Relaxed structures from a DFT study of Ag on Si's site in SiC (P63mc)

They can include metastable forms and reference structures, such as a clean host or a free molecule. Learned potentials proposed many of the starting structures, and made any amorphous part.

A periodic cell (1 Ag, 80 C and 79 Si atoms, charge -1, net moment 2 μB), relaxed in HSE06:
160
Lattice="-6.1558 10.6622 0 7.6948 -2.6655 -10.0772 -12.3116 -5.3311 0" pbc="T T T"
Si 1.533 2.667 -10.076
Si -4.605 2.673 -10.036
Si -1.551 2.674 -10.034
Si -3.077 5.316 -10.035
C -6.157 -5.33 -8.196
C -3.075 -5.332 -8.196
C -7.696 -2.666 -8.193
C -4.615 -2.661 -8.196
C -1.536 -2.663 -8.193
C 1.54 -2.663 -8.185
C 4.615 -2.667 -8.193
C -9.236 -0.001 -8.187
C -6.164 0.001 -8.195
C -3.074 0.007 -8.195
C 0.002 0.001 -8.184
C 3.073 0.002 -8.196
C -10.775 2.664 -8.192
C -7.699 2.659 -8.195
C 1.542 2.664 -8.183
C -6.149 5.332 -8.196
C -0.001 5.331 -8.185
C -4.642 2.651 -8.144
C -1.513 2.654 -8.141
C -3.076 5.358 -8.142
Si -4.616 -6.221 -7.566
Si -6.156 -3.551 -7.566
Si -3.074 -3.552 -7.567
Si 0.001 -3.555 -7.559
Si -7.695 -0.89 -7.559
Si -4.617 -0.874 -7.575
Si -1.54 -0.886 -7.559
Si 1.536 -0.889 -7.558
Si 4.609 -0.892 -7.574
Si -9.236 1.778 -7.559
Si 3.079 1.777 -7.558
Si -7.684 4.437 -7.575
Si 1.537 4.442 -7.556
Si -0.003 7.108 -7.558
Si -6.166 1.772 -7.54
Si -3.077 1.782 -7.548
Si 0.009 1.773 -7.535
Si -4.613 4.441 -7.548
Si -1.541 4.442 -7.545
Si -3.079 7.117 -7.537
C -7.713 -6.228 -5.698
C -9.232 -3.555 -5.663
C -6.157 -3.551 -5.679
C -3.075 -3.551 -5.68
C -10.772 -0.889 -5.659
C -7.695 -0.89 -5.663
C -4.617 -0.866 -5.699
C -1.541 -0.887 -5.662
C 1.534 -0.889 -5.662
C -12.313 1.78 -5.662
C -9.236 1.778 -5.663
C -6.165 1.772 -5.65
C -3.075 1.78 -5.653
C -10.772 4.441 -5.678
C -7.676 4.432 -5.698
C -4.615 4.443 -5.654
C -6.157 7.108 -5.663
C 0.009 1.773 -5.644
C -1.535 4.446 -5.65
C -3.081 7.115 -5.647
Si -6.167 -5.336 -5.072
Si -4.615 -2.65 -5.073
Si -9.221 5.326 -5.072
Si -10.768 -2.666 -5.032
Si -7.69 -2.668 -5.039
Si -1.543 -2.667 -5.04
Si -12.31 0.004 -5.035
Si -9.232 0.001 -5.038
Si -6.155 -0.001 -5.038
Si -3.081 0.003 -5.04
Si -0.002 -0.003 -5.032
Si 3.076 -0.003 -5.043
Si -10.774 2.672 -5.039
Si -7.696 2.668 -5.038
Si -4.62 2.664 -5.037
Si -1.535 2.667 -5.034
Si -6.155 5.328 -5.04
Si -3.077 5.333 -5.035
Si -4.62 7.998 -5.034
Si -1.542 8.002 -5.037
C -4.615 -2.448 -3.26
C -12.505 5.221 -3.258
C -9.043 5.225 -3.258
C -9.261 -5.333 -3.152
C -10.771 -2.664 -3.145
C -7.695 -2.666 -3.15
C -12.307 0.003 -3.147
C -9.233 0.001 -3.149
C -6.164 0.014 -3.149
C -3.068 0.022 -3.149
C -0.008 -0.001 -3.145
C -13.864 2.646 -3.148
C -10.773 2.668 -3.149
C -7.686 2.653 -3.149
C -4.616 2.665 -3.147
C -1.533 2.673 -3.145
C -6.131 5.331 -3.149
C -3.074 5.326 -3.146
C -7.695 7.997 -3.15
C -4.622 7.996 -3.146
Si -10.784 -4.443 -2.519
Si -7.712 -4.446 -2.519
Si -12.308 -1.772 -2.518
Si -9.23 -1.777 -2.518
Si -6.157 -1.767 -2.518
Si -3.074 -1.763 -2.519
Si -13.852 0.881 -2.518
Si -10.77 0.894 -2.519
Si -7.693 0.89 -2.518
Si -4.618 0.889 -2.52
Si -1.538 0.898 -2.518
Si -12.322 3.544 -2.517
Si -9.225 3.549 -2.517
Si -15.394 3.553 -2.521
Si -6.156 3.555 -2.52
Si -3.078 3.553 -2.519
Ag -10.774 6.22 -2.479
Si -7.68 6.218 -2.517
Si -4.608 6.219 -2.518
Si -6.161 8.883 -2.516
C -10.775 -4.443 -0.625
C -12.31 -1.775 -0.626
C -9.23 -1.776 -0.624
C -6.148 -1.778 -0.622
C -13.851 0.888 -0.624
C -10.77 0.893 -0.625
C -7.692 0.891 -0.622
C -4.617 0.889 -0.624
C -1.54 0.889 -0.624
C -15.393 3.553 -0.628
C -12.314 3.559 -0.621
C -9.231 3.562 -0.621
C -6.157 3.556 -0.625
C -3.079 3.554 -0.625
C -13.848 6.215 -0.622
C -7.698 6.217 -0.619
C -4.617 6.219 -0.622
C -9.239 8.882 -0.622
C -6.159 8.883 -0.622
C -10.773 6.218 -0.351
Si -10.77 -2.665 -0.005
Si -7.684 -2.669 -0.007
Si -12.309 0.004 -0.004
Si -9.231 0.002 -0.003
Si -6.154 -0.005 0
Si -3.081 -0.007 -0.004
Si -0.002 -0.002 -0.002
Si -13.851 2.671 -0.005
Si -10.77 2.678 -0.006
Si -7.698 2.671 0.001
Si -4.621 2.666 -0.005
Si -1.539 2.666 -0.004
Si -15.386 5.329 -0.005
Si -3.079 5.332 -0.002
Si -7.703 7.992 -0.001
Si -4.619 7.997 -0.001

A periodic cell (1 Ag, 80 C and 79 Si atoms, charge +1, net moment 2 μB), relaxed in HSE06:
160
Lattice="-6.1558 10.6622 0 7.6948 -2.6655 -10.0772 -12.3116 -5.3311 0" pbc="T T T"
Si -9.233 0 -10.075
Si -6.155 -0.001 -10.076
Si 4.616 2.665 -10.076
C 4.794 -2.564 -8.268
C 1.348 -2.53 -8.29
C -3.055 5.098 -8.29
C -6.145 -5.323 -8.191
C -3.077 -5.331 -8.19
C -7.696 -2.665 -8.187
C -4.62 -2.665 -8.19
C -1.559 -2.659 -8.196
C -9.231 0 -8.187
C -6.157 -0.004 -8.189
C -3.08 -0.003 -8.19
C -0.016 0.019 -8.194
C 3.074 0.008 -8.187
C -4.62 2.646 -8.194
C -1.53 2.641 -8.194
C -10.759 2.67 -8.191
C -7.692 2.667 -8.189
C 1.54 2.666 -8.188
C -6.153 5.333 -8.191
C 0.006 5.324 -8.187
Si -4.612 -6.218 -7.552
Si -3.089 -3.555 -7.557
Si -0.035 -3.56 -7.552
Si -6.157 -3.542 -7.554
Si -7.694 -0.889 -7.557
Si -4.618 -0.888 -7.559
Si -1.544 -0.884 -7.558
Si 1.522 -0.844 -7.55
Si -9.221 1.772 -7.554
Si -6.161 1.767 -7.557
Si -3.075 1.77 -7.558
Si 0.003 1.779 -7.556
Si 3.078 1.787 -7.554
Si -7.696 4.442 -7.558
Si -4.639 4.416 -7.551
Si -1.508 4.405 -7.551
Si 1.549 4.437 -7.555
Ag -3.098 7.097 -7.56
Si 4.612 -0.842 -7.535
Si 0.039 7.08 -7.535
C -7.692 -6.216 -5.656
C -9.233 -3.553 -5.662
C -6.155 -3.552 -5.663
C -3.077 -3.554 -5.666
C -10.772 -0.889 -5.663
C -7.695 -0.889 -5.664
C -4.616 -0.888 -5.666
C -1.538 -0.888 -5.664
C 1.538 -0.882 -5.661
C -12.305 1.777 -5.654
C -9.229 1.777 -5.663
C -6.154 1.777 -5.666
C -3.076 1.777 -5.665
C 0.002 1.778 -5.662
C -10.77 4.443 -5.662
C -7.689 4.445 -5.667
C -4.612 4.443 -5.663
C -1.534 4.437 -5.662
C -6.153 7.111 -5.663
C -3.063 7.116 -5.418
Si -9.235 -5.326 -5.031
Si -6.149 -5.325 -5.037
Si -10.772 -2.665 -5.036
Si -7.695 -2.664 -5.039
Si -4.616 -2.664 -5.044
Si -1.541 -2.663 -5.041
Si -12.308 -0.005 -5.031
Si -9.233 -0.001 -5.042
Si -6.156 -0.001 -5.044
Si -3.079 -0.001 -5.044
Si -0.004 0.004 -5.038
Si -13.815 2.685 -4.996
Si -10.762 2.669 -5.034
Si -7.69 2.669 -5.044
Si -4.616 2.661 -5.041
Si -1.537 2.659 -5.038
Si -9.228 5.332 -5.043
Si -6.153 5.332 -5.036
Si -3.069 5.298 -5.01
Si -4.64 8.02 -5.01
C -7.696 -2.666 -3.153
C -4.617 -2.667 -3.156
C -9.238 -0.002 -3.157
C -6.159 0 -3.156
C -3.078 0 -3.154
C -7.692 2.67 -3.159
C -4.616 2.666 -3.153
C -12.312 5.33 -3.154
C -9.228 5.33 -3.158
C -7.693 7.996 -3.153
C -9.233 -5.331 -3.146
C -10.773 -2.666 -3.149
C -12.312 0 -3.147
C 0.001 0 -3.149
C -13.835 2.673 -3.117
C -10.769 2.666 -3.149
C -1.539 2.666 -3.149
C -6.153 5.332 -3.15
C -3.076 5.321 -3.125
C -4.624 8.003 -3.124
Si -10.772 -4.441 -2.518
Si -7.693 -4.442 -2.52
Si -12.31 -1.778 -2.518
Si -9.234 -1.777 -2.522
Si -6.158 -1.778 -2.532
Si -3.077 -1.781 -2.534
Si -13.846 0.887 -2.509
Si -10.772 0.889 -2.52
Si -7.703 0.893 -2.541
Si -4.62 0.891 -2.535
Si -1.537 0.89 -2.533
Si -3.078 3.544 -2.509
Si -15.387 3.558 -2.508
Si -12.298 3.559 -2.505
Si -9.23 3.554 -2.524
Si -6.155 3.554 -2.522
Si -10.77 6.212 -2.539
Si -7.694 6.219 -2.522
Si -4.618 6.219 -2.511
Si -6.164 8.889 -2.509
C -7.716 0.9 -0.655
C -10.772 6.197 -0.654
C -10.771 -4.443 -0.624
C -12.311 -1.777 -0.624
C -9.233 -1.777 -0.626
C -6.157 -1.778 -0.634
C -13.852 0.887 -0.619
C -10.778 0.889 -0.627
C -4.621 0.893 -0.637
C -1.527 0.895 -0.634
C -3.079 3.55 -0.617
C -15.389 3.555 -0.618
C -12.309 3.552 -0.617
C -9.234 3.553 -0.631
C -6.156 3.554 -0.626
C -13.849 6.22 -0.625
C -7.695 6.219 -0.626
C -4.618 6.219 -0.619
C -9.232 8.879 -0.637
C -6.159 8.886 -0.617
Si -6.175 0.01 -0.057
Si -3.083 -0.003 -0.062
Si -10.773 7.976 -0.056
Si -13.85 -2.662 -0.003
Si -10.772 -2.665 -0.002
Si -7.695 -2.666 -0.006
Si -12.313 0 -0.001
Si -9.24 0.002 -0.011
Si -10.771 2.664 -0.001
Si -7.699 2.669 -0.008
Si -4.619 2.668 -0.002
Si -18.463 5.329 -0.003
Si -15.387 5.331 0
Si -12.311 5.327 -0.007
Si -9.232 5.325 -0.008
Si -6.156 5.331 0
Si -7.693 7.993 -0.002

The perfect supercell (80 C and 80 Si atoms), relaxed in DD-r2SCAN:
160
Lattice="-6.1558 10.6622 0 7.6948 -2.6655 -10.0772 -12.3116 -5.3311 0" pbc="T T T"
C -6.156 -5.331 -8.189
C -3.078 -5.331 -8.189
C -7.695 -2.666 -8.189
C -4.617 -2.666 -8.189
C -1.539 -2.666 -8.189
C 1.539 -2.666 -8.189
C 4.617 -2.666 -8.189
C -9.234 0 -8.189
C -6.156 0 -8.189
C -3.078 0 -8.189
C 0 0 -8.189
C 3.078 0 -8.189
C -10.773 2.666 -8.189
C -7.695 2.666 -8.189
C -4.617 2.666 -8.189
C -1.539 2.666 -8.189
C 1.539 2.666 -8.189
C -6.156 5.331 -8.189
C -3.078 5.331 -8.189
C 0 5.331 -8.189
Si -4.617 -6.22 -7.558
Si -6.156 -3.554 -7.558
Si -3.078 -3.554 -7.558
Si 0 -3.554 -7.558
Si -7.695 -0.888 -7.558
Si -4.617 -0.888 -7.558
Si -1.539 -0.888 -7.558
Si 1.539 -0.888 -7.558
Si 4.617 -0.888 -7.558
Si -9.234 1.777 -7.558
Si -6.156 1.777 -7.558
Si -3.078 1.777 -7.558
Si 0 1.777 -7.558
Si 3.078 1.777 -7.558
Si -7.695 4.443 -7.558
Si -4.617 4.443 -7.558
Si -1.539 4.443 -7.558
Si 1.539 4.443 -7.558
Si -3.078 7.108 -7.558
Si 0 7.108 -7.558
C -7.695 -6.22 -5.663
C -9.234 -3.554 -5.663
C -6.156 -3.554 -5.663
C -3.078 -3.554 -5.663
C -10.773 -0.888 -5.663
C -7.695 -0.888 -5.663
C -4.617 -0.888 -5.663
C -1.539 -0.888 -5.663
C 1.539 -0.888 -5.663
C -12.312 1.777 -5.663
C -9.234 1.777 -5.663
C -6.156 1.777 -5.663
C -3.078 1.777 -5.663
C 0 1.777 -5.663
C -10.773 4.443 -5.663
C -7.695 4.443 -5.663
C -4.617 4.443 -5.663
C -1.539 4.443 -5.663
C -6.156 7.108 -5.663
C -3.078 7.108 -5.663
Si -6.156 -5.331 -5.039
Si -7.695 -2.666 -5.039
Si -4.617 -2.666 -5.039
Si -1.539 -2.666 -5.039
Si -9.234 0 -5.039
Si -6.156 0 -5.039
Si -3.078 0 -5.039
Si 0 0 -5.039
Si 3.078 0 -5.039
Si -10.773 2.666 -5.039
Si -7.695 2.666 -5.039
Si -4.617 2.666 -5.039
Si -1.539 2.666 -5.039
Si 1.539 2.666 -5.039
Si -9.234 5.331 -5.039
Si -6.156 5.331 -5.039
Si -3.078 5.331 -5.039
Si 0 5.331 -5.039
Si -4.617 7.997 -5.039
Si -1.539 7.997 -5.039
C -9.234 -5.331 -3.15
C -10.773 -2.666 -3.15
C -7.695 -2.666 -3.15
C -4.617 -2.666 -3.15
C -12.312 0 -3.15
C -9.234 0 -3.15
C -6.156 0 -3.15
C -3.078 0 -3.15
C 0 0 -3.15
C -13.851 2.666 -3.15
C -10.773 2.666 -3.15
C -7.695 2.666 -3.15
C -4.617 2.666 -3.15
C -1.539 2.666 -3.15
C -12.312 5.331 -3.15
C -9.234 5.331 -3.15
C -6.156 5.331 -3.15
C -3.078 5.331 -3.15
C -7.695 7.997 -3.15
C -4.617 7.997 -3.15
Si -10.773 -4.443 -2.519
Si -7.695 -4.443 -2.519
Si -12.312 -1.777 -2.519
Si -9.234 -1.777 -2.519
Si -6.156 -1.777 -2.519
Si -3.078 -1.777 -2.519
Si -13.851 0.889 -2.519
Si -10.773 0.889 -2.519
Si -7.695 0.889 -2.519
Si -4.617 0.888 -2.519
Si -1.539 0.888 -2.519
Si -15.39 3.554 -2.519
Si -12.312 3.554 -2.519
Si -9.234 3.554 -2.519
Si -6.156 3.554 -2.519
Si -3.078 3.554 -2.519
Si -10.773 6.22 -2.519
Si -7.695 6.22 -2.519
Si -4.617 6.22 -2.519
Si -6.156 8.885 -2.519
C -10.773 -4.443 -0.624
C -12.312 -1.777 -0.624
C -9.234 -1.777 -0.624
C -6.156 -1.777 -0.624
C -13.851 0.888 -0.624
C -10.773 0.888 -0.624
C -7.695 0.888 -0.624
C -4.617 0.888 -0.624
C -1.539 0.888 -0.624
C -15.39 3.554 -0.624
C -12.312 3.554 -0.624
C -9.234 3.554 -0.624
C -6.156 3.554 -0.624
C -3.078 3.554 -0.624
C -13.851 6.22 -0.624
C -10.773 6.22 -0.624
C -7.695 6.22 -0.624
C -4.617 6.22 -0.624
C -9.234 8.885 -0.624
C -6.156 8.885 -0.624
Si -10.773 -2.666 0
Si -7.695 -2.666 0
Si -12.312 0 0
Si -9.234 0 0
Si -6.156 0 0
Si -3.078 0 0
Si 0 0 0
Si -13.851 2.666 0
Si -10.773 2.666 0
Si -7.695 2.666 0
Si -4.617 2.666 0
Si -1.539 2.666 0
Si -15.39 5.331 0
Si -12.312 5.331 0
Si -9.234 5.331 0
Si -6.156 5.331 0
Si -3.078 5.331 0
Si -10.773 7.997 0
Si -7.695 7.997 0
Si -4.617 7.997 0

The perfect supercell (80 C and 80 Si atoms), relaxed in HISS:
160
Lattice="-6.1558 10.6622 0 7.6948 -2.6655 -10.0772 -12.3116 -5.3311 0" pbc="T T T"
C -6.156 -5.331 -8.188
C -3.078 -5.331 -8.188
C -7.695 -2.666 -8.188
C -4.617 -2.666 -8.188
C -1.539 -2.666 -8.188
C 1.539 -2.666 -8.188
C 4.617 -2.666 -8.188
C -9.234 0 -8.188
C -6.156 0 -8.188
C -3.078 0 -8.188
C 0 0 -8.188
C 3.078 0 -8.188
C -10.773 2.666 -8.188
C -7.695 2.666 -8.188
C -4.617 2.666 -8.188
C -1.539 2.666 -8.188
C 1.539 2.666 -8.188
C -6.156 5.331 -8.188
C -3.078 5.331 -8.188
C 0 5.331 -8.188
Si -4.617 -6.22 -7.558
Si -6.156 -3.554 -7.558
Si -3.078 -3.554 -7.558
Si 0 -3.554 -7.558
Si -7.695 -0.889 -7.558
Si -4.617 -0.889 -7.558
Si -1.539 -0.889 -7.558
Si 1.539 -0.889 -7.558
Si 4.617 -0.889 -7.558
Si -9.234 1.777 -7.558
Si -6.156 1.777 -7.558
Si -3.078 1.777 -7.558
Si 0 1.777 -7.558
Si 3.078 1.777 -7.558
Si -7.695 4.443 -7.558
Si -4.617 4.443 -7.558
Si -1.539 4.443 -7.558
Si 1.539 4.443 -7.558
Si -3.078 7.108 -7.558
Si 0 7.108 -7.558
C -7.695 -6.22 -5.662
C -9.234 -3.554 -5.662
C -6.156 -3.554 -5.662
C -3.078 -3.554 -5.662
C -10.773 -0.889 -5.662
C -7.695 -0.889 -5.662
C -4.617 -0.889 -5.662
C -1.539 -0.889 -5.662
C 1.539 -0.889 -5.662
C -12.312 1.777 -5.662
C -9.234 1.777 -5.662
C -6.156 1.777 -5.662
C -3.078 1.777 -5.662
C 0 1.777 -5.662
C -10.773 4.443 -5.662
C -7.695 4.443 -5.662
C -4.617 4.443 -5.662
C -1.539 4.443 -5.662
C -6.156 7.108 -5.662
C -3.078 7.108 -5.662
Si -6.156 -5.331 -5.039
Si -7.695 -2.666 -5.039
Si -4.617 -2.666 -5.039
Si -1.539 -2.666 -5.039
Si -9.234 0 -5.039
Si -6.156 0 -5.039
Si -3.078 0 -5.039
Si 0 0 -5.039
Si 3.078 0 -5.039
Si -10.773 2.666 -5.039
Si -7.695 2.666 -5.039
Si -4.617 2.666 -5.039
Si -1.539 2.666 -5.039
Si 1.539 2.666 -5.039
Si -9.234 5.331 -5.039
Si -6.156 5.331 -5.039
Si -3.078 5.331 -5.039
Si 0 5.331 -5.039
Si -4.617 7.997 -5.039
Si -1.539 7.997 -5.039
C -9.234 -5.331 -3.15
C -10.773 -2.666 -3.15
C -7.695 -2.666 -3.15
C -4.617 -2.666 -3.15
C -12.312 0 -3.15
C -9.234 0 -3.15
C -6.156 0 -3.15
C -3.078 0 -3.15
C 0 0 -3.15
C -13.851 2.666 -3.15
C -10.773 2.666 -3.15
C -7.695 2.666 -3.15
C -4.617 2.666 -3.15
C -1.539 2.666 -3.15
C -12.312 5.331 -3.15
C -9.234 5.331 -3.15
C -6.156 5.331 -3.15
C -3.078 5.331 -3.15
C -7.695 7.997 -3.15
C -4.617 7.997 -3.15
Si -10.773 -4.443 -2.519
Si -7.695 -4.443 -2.519
Si -12.312 -1.777 -2.519
Si -9.234 -1.777 -2.519
Si -6.156 -1.777 -2.519
Si -3.078 -1.777 -2.519
Si -13.851 0.889 -2.519
Si -10.773 0.889 -2.519
Si -7.695 0.889 -2.519
Si -4.617 0.889 -2.519
Si -1.539 0.889 -2.519
Si -15.39 3.554 -2.519
Si -12.312 3.554 -2.519
Si -9.234 3.554 -2.519
Si -6.156 3.554 -2.519
Si -3.078 3.554 -2.519
Si -10.773 6.22 -2.519
Si -7.695 6.22 -2.519
Si -4.617 6.22 -2.519
Si -6.156 8.885 -2.519
C -10.773 -4.443 -0.624
C -12.312 -1.777 -0.624
C -9.234 -1.777 -0.624
C -6.156 -1.777 -0.624
C -13.851 0.888 -0.624
C -10.773 0.888 -0.624
C -7.695 0.888 -0.624
C -4.617 0.888 -0.624
C -1.539 0.888 -0.624
C -15.39 3.554 -0.624
C -12.312 3.554 -0.624
C -9.234 3.554 -0.624
C -6.156 3.554 -0.624
C -3.078 3.554 -0.624
C -13.851 6.22 -0.624
C -10.773 6.22 -0.624
C -7.695 6.22 -0.624
C -4.617 6.22 -0.624
C -9.234 8.885 -0.624
C -6.156 8.885 -0.624
Si -10.773 -2.666 -0.001
Si -7.695 -2.666 -0.001
Si -12.312 0 -0.001
Si -9.234 0 -0.001
Si -6.156 0 -0.001
Si -3.078 0 -0.001
Si 0 0 -0.001
Si -13.851 2.666 -0.001
Si -10.773 2.666 -0.001
Si -7.695 2.666 -0.001
Si -4.617 2.666 -0.001
Si -1.539 2.666 -0.001
Si -15.39 5.331 -0.001
Si -12.312 5.331 -0.001
Si -9.234 5.331 -0.001
Si -6.156 5.331 -0.001
Si -3.078 5.331 -0.001
Si -10.773 7.997 -0.001
Si -7.695 7.997 -0.001
Si -4.617 7.997 -0.001

The perfect supercell (80 C and 80 Si atoms), relaxed in r2SCAN:
160
Lattice="-6.1558 10.6622 0 7.6948 -2.6655 -10.0772 -12.3116 -5.3311 0" pbc="T T T"
C -6.156 -5.331 -8.189
C -3.078 -5.331 -8.189
C -7.695 -2.666 -8.189
C -4.617 -2.666 -8.189
C -1.539 -2.666 -8.189
C 1.539 -2.666 -8.189
C 4.617 -2.666 -8.189
C -9.234 0 -8.189
C -6.156 0 -8.189
C -3.078 0 -8.189
C 0 0 -8.189
C 3.078 0 -8.189
C -10.773 2.666 -8.189
C -7.695 2.666 -8.189
C -4.617 2.666 -8.189
C -1.539 2.666 -8.189
C 1.539 2.666 -8.189
C -6.156 5.331 -8.189
C -3.078 5.331 -8.189
C 0 5.331 -8.189
Si -4.617 -6.22 -7.558
Si -6.156 -3.554 -7.558
Si -3.078 -3.554 -7.558
Si 0 -3.554 -7.558
Si -7.695 -0.889 -7.558
Si -4.617 -0.889 -7.558
Si -1.539 -0.889 -7.558
Si 1.539 -0.889 -7.558
Si 4.617 -0.889 -7.558
Si -9.234 1.777 -7.558
Si -6.156 1.777 -7.558
Si -3.078 1.777 -7.558
Si 0 1.777 -7.558
Si 3.078 1.777 -7.558
Si -7.695 4.443 -7.558
Si -4.617 4.443 -7.558
Si -1.539 4.443 -7.558
Si 1.539 4.443 -7.558
Si -3.078 7.108 -7.558
Si 0 7.108 -7.558
C -7.695 -6.22 -5.663
C -9.234 -3.554 -5.663
C -6.156 -3.554 -5.663
C -3.078 -3.554 -5.663
C -10.773 -0.889 -5.663
C -7.695 -0.889 -5.663
C -4.617 -0.889 -5.663
C -1.539 -0.889 -5.663
C 1.539 -0.889 -5.663
C -12.312 1.777 -5.663
C -9.234 1.777 -5.663
C -6.156 1.777 -5.663
C -3.078 1.777 -5.663
C 0 1.777 -5.663
C -10.773 4.443 -5.663
C -7.695 4.443 -5.663
C -4.617 4.443 -5.663
C -1.539 4.443 -5.663
C -6.156 7.108 -5.663
C -3.078 7.108 -5.663
Si -6.156 -5.331 -5.039
Si -7.695 -2.666 -5.039
Si -4.617 -2.666 -5.039
Si -1.539 -2.666 -5.039
Si -9.234 0 -5.039
Si -6.156 0 -5.039
Si -3.078 0 -5.039
Si 0 0 -5.039
Si 3.078 0 -5.039
Si -10.773 2.666 -5.039
Si -7.695 2.666 -5.039
Si -4.617 2.666 -5.039
Si -1.539 2.666 -5.039
Si 1.539 2.666 -5.039
Si -9.234 5.331 -5.039
Si -6.156 5.331 -5.039
Si -3.078 5.331 -5.039
Si 0 5.331 -5.039
Si -4.617 7.997 -5.039
Si -1.539 7.997 -5.039
C -9.234 -5.331 -3.15
C -10.773 -2.666 -3.15
C -7.695 -2.666 -3.15
C -4.617 -2.666 -3.15
C -12.312 0 -3.15
C -9.234 0 -3.15
C -6.156 0 -3.15
C -3.078 0 -3.15
C 0 0 -3.15
C -13.851 2.666 -3.15
C -10.773 2.666 -3.15
C -7.695 2.666 -3.15
C -4.617 2.666 -3.15
C -1.539 2.666 -3.15
C -12.312 5.331 -3.15
C -9.234 5.331 -3.15
C -6.156 5.331 -3.15
C -3.078 5.331 -3.15
C -7.695 7.997 -3.15
C -4.617 7.997 -3.15
Si -10.773 -4.443 -2.519
Si -7.695 -4.443 -2.519
Si -12.312 -1.777 -2.519
Si -9.234 -1.777 -2.519
Si -6.156 -1.777 -2.519
Si -3.078 -1.777 -2.519
Si -13.851 0.889 -2.519
Si -10.773 0.889 -2.519
Si -7.695 0.889 -2.519
Si -4.617 0.889 -2.519
Si -1.539 0.889 -2.519
Si -15.39 3.554 -2.519
Si -12.312 3.554 -2.519
Si -9.234 3.554 -2.519
Si -6.156 3.554 -2.519
Si -3.078 3.554 -2.519
Si -10.773 6.22 -2.519
Si -7.695 6.22 -2.519
Si -4.617 6.22 -2.519
Si -6.156 8.885 -2.519
C -10.773 -4.443 -0.624
C -12.312 -1.777 -0.624
C -9.234 -1.777 -0.624
C -6.156 -1.777 -0.624
C -13.851 0.889 -0.624
C -10.773 0.889 -0.624
C -7.695 0.889 -0.624
C -4.617 0.889 -0.624
C -1.539 0.889 -0.624
C -15.39 3.554 -0.624
C -12.312 3.554 -0.624
C -9.234 3.554 -0.624
C -6.156 3.554 -0.624
C -3.078 3.554 -0.624
C -13.851 6.22 -0.624
C -10.773 6.22 -0.624
C -7.695 6.22 -0.624
C -4.617 6.22 -0.624
C -9.234 8.885 -0.624
C -6.156 8.885 -0.624
Si -10.773 -2.666 0
Si -7.695 -2.666 0
Si -12.312 0 0
Si -9.234 0 0
Si -6.156 0 0
Si -3.078 0 0
Si 0 0 0
Si -13.851 2.666 0
Si -10.773 2.666 0
Si -7.695 2.666 0
Si -4.617 2.666 0
Si -1.539 2.666 0
Si -15.39 5.331 0
Si -12.312 5.331 0
Si -9.234 5.331 0
Si -6.156 5.331 0
Si -3.078 5.331 0
Si -10.773 7.997 0
Si -7.695 7.997 0
Si -4.617 7.997 0
